Hf3PO (Cmcm)

This crystal was derived from Hf3PN (Cmcm; itself a constructed crystal) by replacing N by O.

Structure relaxed by r2SCAN in a DFT program. Relaxed separately: the hybrid HSE06, PBEsol and the machine-learned potential SevenNet-l3i5.

Computing times, on virtual CPUs of a shared AMD EPYC server
Method | k-points | One run
r2SCAN | 10×10×4 | 2.4 min on 1 CPU
PBEsol | 10×10×4 | 89 s on 1 CPU
r2SCAN (second run) | 10×10×4 | 64 s on 2 CPUs
HSE06 | 10×10×4 | 92 s on 12 CPUs
HISS | 10×10×4 | 80 s on 12 CPUs
SevenNet-l3i5 | n/a | under 1 s on 1 CPU
One run is the wall time to compute the 10-atom cell from scratch, at fixed geometry with those k-points, plus any analysis of its bands, orbitals and charges, which differs between methods.

The formation energy's elemental references include orthorhombic P. HSE06 tends to make a metal's bands too wide and its moments too large, so a GGA is often nearer to measurement. The density of states is a broadened average over interpolated bands, and can be 20% or more from the value at the Fermi level itself.

Orthorhombic, Cmcm (No. 63), with a = 3.408 Å, b = 10.957 Å, c = 8.225 Å
O 4a (0, 0, 0)
P 4c (0, 0.2568, 1/4)
Hf 4c (0, 0.0641, 3/4), 8f (0, 0.6427, 0.059)

At 0 K, PBEsol finds no imaginary vibration at the zone centre.

Property | r2SCAN | HSE06 | PBEsol | SevenNet-l3i5
Formation energy (eV/atom) | −1.688 | −1.632 | −1.668 | −1.713
Volume per atom (Å³) | 15.36 | 15.39 | 15.06 | 15.79
Bulk modulus (GPa) | 181 | n/a | 184 | 172
Density of states at E_F (states/eV per atom) | 0.50 | 0.40 | 0.53 | n/a
Shear modulus (GPa) | 90 | n/a | 86 | 64
Debye temperature from elasticity (K) | 357 | n/a | 349 | 305
Highest phonon at Γ (cm⁻¹) | n/a | n/a | 496 | 408

It has no band gap in r2SCAN, and the states at the Fermi level are mainly Hf d. It has none in HSE06 or HISS either.